Relaxed structures from a DFT study of COOH adsorbed on Si-terminated CoSi2(111)

They can include metastable forms and reference structures, such as a clean host or a free molecule. Learned potentials proposed many of the starting structures, and made any amorphous part.

A slab (CCo36HO2Si72), relaxed in rev-vdW-DF2 with the first 54 atoms held:
112
Lattice="11.3475 0 0 -5.6737 9.8272 0 0 0 27.5" pbc="T T F"
Si 0 2.184 6
Si 3.783 2.184 6
Si 7.565 2.184 6
Si -1.891 5.46 6
Si 1.891 5.46 6
Si 5.674 5.46 6
Si -3.782 8.735 6
Si 0 8.735 6
Si 3.783 8.735 6
Co 1.891 1.092 6.772
Co 5.674 1.092 6.772
Co 9.456 1.092 6.772
Co 0 4.368 6.772
Co 3.783 4.368 6.772
Co 7.565 4.368 6.772
Co -1.891 7.643 6.772
Co 1.891 7.643 6.772
Co 5.674 7.643 6.772
Si 0 0 7.544
Si 3.783 0 7.544
Si 7.565 0 7.544
Si -1.891 3.276 7.544
Si 1.891 3.276 7.544
Si 5.674 3.276 7.544
Si -3.783 6.552 7.544
Si 0 6.552 7.544
Si 3.783 6.552 7.544
Si 1.891 1.092 9.088
Si 5.674 1.092 9.088
Si 9.456 1.092 9.088
Si 0 4.368 9.088
Si 3.783 4.368 9.088
Si 7.565 4.368 9.088
Si -1.891 7.643 9.088
Si 1.891 7.643 9.088
Si 5.674 7.643 9.088
Co 0 0 9.861
Co 3.783 0 9.861
Co 7.565 0 9.861
Co -1.891 3.276 9.861
Co 1.891 3.276 9.861
Co 5.674 3.276 9.861
Co -3.783 6.552 9.861
Co 0 6.552 9.861
Co 3.783 6.552 9.861
Si 0 2.184 10.633
Si 3.783 2.184 10.633
Si 7.565 2.184 10.633
Si -1.891 5.46 10.633
Si 1.891 5.46 10.633
Si 5.674 5.46 10.633
Si -3.782 8.735 10.633
Si 0 8.735 10.633
Si 3.783 8.735 10.633
Si -1.86 3.275 12.197
Si 1.918 3.254 12.187
Si 5.704 3.258 12.189
Si -3.748 6.539 12.193
Si 0.028 6.535 12.185
Si 3.814 6.538 12.187
Si -5.636 9.805 12.193
Si -1.864 9.803 12.193
Si 1.907 9.8 12.197
Co 0.027 2.164 12.93
Co 3.81 2.166 12.928
Co 7.593 2.167 12.931
Co 1.92 5.442 12.925
Co 5.703 5.444 12.928
Co -3.75 8.716 12.949
Co 3.813 8.721 12.93
Co -1.863 5.466 12.966
Co 0.008 8.707 12.966
Si 1.916 1.08 13.715
Si 5.696 1.076 13.707
Si 9.479 1.078 13.706
Si 0.025 4.359 13.694
Si 3.808 4.352 13.694
Si 7.589 4.356 13.707
Si 1.911 7.625 13.694
Si 5.695 7.627 13.714
Si -1.879 7.635 13.788
Si 0.025 2.172 15.243
Si 3.804 2.186 15.231
Si 7.592 2.167 15.247
Si 1.945 5.427 15.229
Si 5.681 5.438 15.23
Si 3.804 8.718 15.242
Si -1.86 5.481 15.293
Si -3.769 8.726 15.261
Si -0.003 8.695 15.293
Co 1.906 1.08 16.026
Co 5.701 1.076 16.006
Co 9.481 1.076 16.01
Co 3.814 4.348 16.003
Co 7.592 4.35 16.006
Co 0.028 4.362 15.984
Co 1.91 7.62 15.983
Co 5.69 7.635 16.026
Co -1.92 7.658 16.242
Si 3.807 0.091 16.666
Si -1.864 3.26 16.667
Si 1.906 3.276 16.691
Si 5.694 3.263 16.695
Si 0.105 6.49 16.733
Si 3.789 6.537 16.691
Si 7.498 6.483 16.667
Si -5.673 9.826 16.703
Si 1.918 9.81 16.667
C -1.574 7.461 18.086
O -0.477 6.828 18.4
H -3.05 8.319 18.898
O -2.238 7.846 19.175

A slab (CCo36HO2Si72), relaxed in rev-vdW-DF2 with the first 54 atoms held:
112
Lattice="11.3475 0 0 -5.6737 9.8272 0 0 0 27.5" pbc="T T F"
Si 0 2.184 6
Si 3.783 2.184 6
Si 7.565 2.184 6
Si -1.891 5.46 6
Si 1.891 5.46 6
Si 5.674 5.46 6
Si -3.782 8.735 6
Si 0 8.735 6
Si 3.783 8.735 6
Co 1.891 1.092 6.772
Co 5.674 1.092 6.772
Co 9.456 1.092 6.772
Co 0 4.368 6.772
Co 3.783 4.368 6.772
Co 7.565 4.368 6.772
Co -1.891 7.643 6.772
Co 1.891 7.643 6.772
Co 5.674 7.643 6.772
Si 0 0 7.544
Si 3.783 0 7.544
Si 7.565 0 7.544
Si -1.891 3.276 7.544
Si 1.891 3.276 7.544
Si 5.674 3.276 7.544
Si -3.783 6.552 7.544
Si 0 6.552 7.544
Si 3.783 6.552 7.544
Si 1.891 1.092 9.088
Si 5.674 1.092 9.088
Si 9.456 1.092 9.088
Si 0 4.368 9.088
Si 3.783 4.368 9.088
Si 7.565 4.368 9.088
Si -1.891 7.643 9.088
Si 1.891 7.643 9.088
Si 5.674 7.643 9.088
Co 0 0 9.861
Co 3.783 0 9.861
Co 7.565 0 9.861
Co -1.891 3.276 9.861
Co 1.891 3.276 9.861
Co 5.674 3.276 9.861
Co -3.783 6.552 9.861
Co 0 6.552 9.861
Co 3.783 6.552 9.861
Si 0 2.184 10.633
Si 3.783 2.184 10.633
Si 7.565 2.184 10.633
Si -1.891 5.46 10.633
Si 1.891 5.46 10.633
Si 5.674 5.46 10.633
Si -3.782 8.735 10.633
Si 0 8.735 10.633
Si 3.783 8.735 10.633
Si -1.863 3.259 12.185
Si 1.922 3.257 12.186
Si 5.707 3.278 12.195
Si -3.76 6.538 12.194
Si 0.03 6.537 12.185
Si 3.816 6.541 12.182
Si -5.647 9.803 12.195
Si -1.876 9.802 12.19
Si 1.937 9.806 12.196
Co 0.025 2.168 12.929
Co 3.813 2.161 12.92
Co 7.595 2.171 12.939
Co -1.866 5.444 12.928
Co 1.919 5.443 12.935
Co 0.024 8.726 12.921
Co 5.701 5.469 12.975
Co -3.77 8.713 12.956
Co 3.827 8.712 12.977
Si 1.912 1.082 13.703
Si 5.697 1.081 13.7
Si 9.48 1.079 13.716
Si 0.014 4.351 13.69
Si 3.804 4.353 13.682
Si 7.586 4.359 13.712
Si -1.868 7.629 13.702
Si 1.911 7.63 13.683
Si 5.702 7.637 13.799
Si 0.018 2.186 15.231
Si 3.805 2.167 15.224
Si -1.864 5.443 15.229
Si 1.865 5.425 15.237
Si 0.015 8.73 15.226
Si 7.587 2.175 15.252
Si 5.68 5.476 15.297
Si -3.765 8.726 15.271
Si 3.816 8.703 15.298
Co 1.927 1.089 16.008
Co 5.69 1.082 16.008
Co 9.467 1.073 16.026
Co -0.004 4.348 16.004
Co 3.787 4.338 15.966
Co 7.569 4.358 16.02
Co -1.862 7.647 16.006
Co 1.885 7.634 15.968
Co 5.73 7.66 16.175
Si 3.812 0.003 16.686
Si 0.032 0.113 16.665
Si 1.894 3.27 16.674
Si 5.67 3.256 16.658
Si 9.458 3.266 16.698
Si -3.661 6.501 16.66
Si 0.008 6.536 16.676
Si 3.666 6.467 16.662
Si 1.884 9.816 16.665
O 5.455 7.503 18.285
C 4.372 6.871 18.384
O 3.868 6.568 19.574
H 4.477 6.917 20.265
